Relaxed structures: P-3m1 HfS2(0001) on P63/mmc GaSe(0001)

1 cell of HfS2(0001) on 1 of GaSe(0001), with [1-210] along [11-20]; the film is strained by +3.5% and +3.5% in the plane and −2.2% along its normal. The learned potential PET-MAD placed the film on the substrate, for up to three pairs of terminations. DFT then relaxed up to 6 Å on each side of the interface, with the rest of the substrate held and the rest of the film rigid, and the same atoms of each slab alone.

The interface (6 Ga, 4 Hf, 8 S and 6 Se atoms), relaxed in r2SCAN+rVV10:
24
Lattice="3.7575 0 0 -1.8787 3.2541 0 0 0 57.6" pbc="T T F"
Se -0.001 2.173 6.853
Ga 1.877 1.087 8.016
Ga 1.88 1.085 10.457
Se 0 2.169 11.618
Se 1.879 1.085 14.878
Ga 0 2.169 16.037
Ga 0 2.169 18.471
Se 1.879 1.085 19.63
Se 0 2.169 22.89
Ga 1.879 1.085 24.045
Ga 1.883 1.08 26.476
Se 0.004 2.165 27.629
S 1.868 1.081 30.743
Hf 1.866 3.248 32.122
S -0.012 2.166 33.502
S 1.87 1.085 36.511
Hf 3.748 0 37.887
S -0.009 2.169 39.263
S 1.87 1.085 42.263
Hf 3.748 0 43.639
S -0.009 2.169 45.016
S 1.875 1.078 48.026
Hf 1.878 3.242 49.399
S -0.002 2.164 50.772

The strained slab of P-3m1 HfS2(0001) alone (4 Hf and 8 S atoms), relaxed in r2SCAN+rVV10:
12
Lattice="3.7575 0 0 -1.8787 3.2541 0 0 0 33.6" pbc="T T F"
S 1.87 1.076 6.797
Hf 1.865 3.247 8.172
S -0.009 2.163 9.544
S 1.87 1.086 12.541
Hf 3.748 0.001 13.917
S -0.009 2.171 15.293
S 1.87 1.086 18.294
Hf 3.748 0.001 19.67
S -0.009 2.171 21.046
S 1.875 1.079 24.056
Hf 1.879 3.243 25.429
S -0.002 2.165 26.803
